Relaxed structures from a DFT study of Al on Ge's site in GeO2 (P42/mnm)

They can include metastable forms, forms that only their symmetry keeps from distorting, and reference structures, such as a clean host or a free molecule. Many lattices were held, and may come from another functional. Learned potentials proposed many of the starting structures, and made any amorphous part.

A supercell with the defect (1 Al, 47 Ge and 96 O atoms, net moment 1 μB), relaxed in HSE06:
144
Lattice="0 8.8233 8.6103 8.8233 0 -8.6103 0 8.8233 -8.6103" pbc="T T T"
O 7.478 7.469 -14.351
O 7.973 9.674 -12.913
Ge 6.617 11.028 -12.908
Ge 8.811 4.399 -11.484
O 7.476 7.463 -11.486
Ge 4.412 8.824 -11.482
O 5.764 10.175 -11.483
O 7.471 11.883 -11.482
Ge 8.82 13.232 -11.483
O 7.964 5.258 -10.051
O 5.259 7.954 -10.059
O 3.543 9.67 -10.059
O 7.974 14.097 -10.05
Ge 6.616 6.619 -10.048
O 7.974 9.673 -10.048
Ge 6.619 11.03 -10.032
O 5.261 12.385 -10.048
O 7.472 3.06 -8.604
Ge 4.412 4.414 -8.61
O 5.766 5.761 -8.613
O 3.067 7.479 -8.624
O 7.47 7.473 -8.611
Ge 0.002 8.824 -8.61
Ge 4.431 8.842 -8.622
Ge 8.816 8.838 -8.6
O 5.746 10.157 -8.645
O 3.061 11.882 -8.611
O 7.466 11.877 -8.619
Ge 4.427 13.227 -8.6
Ge 8.786 13.197 -8.617
O 5.772 14.587 -8.607
O 7.475 16.294 -8.607
O 7.97 0.853 -7.174
Ge 6.616 2.204 -7.168
O 5.265 3.558 -7.174
O 3.562 5.271 -7.176
O 7.968 5.266 -7.175
Ge 2.231 6.642 -7.195
Ge 6.613 6.622 -7.177
O 0.86 7.974 -7.176
O 5.265 7.969 -7.178
O 3.558 9.677 -7.179
O 7.973 9.691 -7.161
Ge 2.211 11.025 -7.177
Al 6.564 10.975 -7.231
O 5.28 12.385 -7.161
O 7.969 14.081 -7.161
Ge 6.614 15.445 -7.174
Ge 8.816 8.821 -5.757
O 7.482 11.894 -5.75
Ge 4.409 13.227 -5.758
O 5.763 1.351 -5.737
O 3.058 3.067 -5.741
O 7.47 3.058 -5.737
Ge 4.417 4.417 -5.738
Ge 8.822 4.411 -5.741
O 1.384 5.795 -5.743
O 5.764 5.765 -5.74
O 3.071 7.483 -5.741
O 7.467 7.471 -5.739
Ge 0.005 8.829 -5.739
Ge 4.429 8.841 -5.74
O 1.353 10.176 -5.74
O 5.761 10.172 -5.733
O 3.06 11.879 -5.739
O 5.763 14.591 -5.74
O 5.262 3.561 -4.303
O 3.559 5.273 -4.303
O 7.969 5.267 -4.306
Ge 2.227 6.639 -4.298
Ge 6.616 6.618 -4.304
O 0.861 7.971 -4.303
O 5.262 7.966 -4.296
O 3.554 9.674 -4.296
O 7.964 9.702 -4.32
Ge 2.206 11.028 -4.304
Ge 6.546 10.958 -4.274
O 0.855 12.381 -4.306
O 5.291 12.376 -4.32
O 3.567 14.079 -4.311
O 7.968 14.078 -4.323
Ge 6.611 15.448 -4.309
O 5.265 16.793 -4.307
O 3.051 3.064 -2.875
Ge 4.41 4.415 -2.864
O 1.349 5.761 -2.879
O 5.766 5.767 -2.868
O 3.058 7.469 -2.858
O 7.47 7.483 -2.873
Ge 0.003 8.822 -2.864
Ge 4.396 8.807 -2.861
O 1.355 10.177 -2.868
O 3.071 11.881 -2.873
O 7.454 11.865 -2.879
Ge 4.416 13.238 -2.873
O 1.351 14.586 -2.876
O 5.771 14.579 -2.878
O 3.055 16.29 -2.876
O 5.743 10.155 -2.837
Ge 2.207 2.204 -1.438
O 0.846 3.553 -1.441
O 3.557 5.265 -1.429
Ge 2.195 6.607 -1.429
Ge 6.621 6.618 -1.434
O 0.854 7.968 -1.429
O 5.262 7.963 -1.428
O 3.551 9.673 -1.428
O 7.968 9.678 -1.436
Ge 2.207 11.033 -1.434
Ge 6.621 11.032 -1.42
O 0.862 12.385 -1.44
O 5.267 12.38 -1.436
O 3.56 14.088 -1.438
Ge 2.199 15.433 -1.435
O 0.853 16.795 -1.438
O 1.35 1.354 -0.003
Ge -0.001 4.411 0.001
O 1.346 5.758 0.001
O 3.056 7.468 0.001
Ge 4.408 8.819 0.002
O 1.352 10.184 0.003
O 5.763 10.175 0.006
O 3.059 11.887 0.003
O 1.349 14.584 0.006
O 0.854 3.556 1.435
O 3.551 5.27 1.432
Ge 2.205 6.617 1.435
O 0.858 7.963 1.432
O 5.265 7.97 1.437
O 3.559 9.677 1.437
Ge 2.21 11.026 1.437
O 0.846 12.381 1.45
O 1.352 5.764 2.872
O 3.059 7.471 2.872
Ge 4.411 8.823 2.87
O 1.356 10.174 2.87
Ge 0.09 13.324 2.865
Ge 2.205 6.617 4.304
O 0.844 7.978 4.299
O 3.558 9.676 4.303
Ge 2.213 11.023 4.301
O 0.843 12.379 4.288
Ge 0.003 8.828 5.737
O 1.344 10.182 5.733
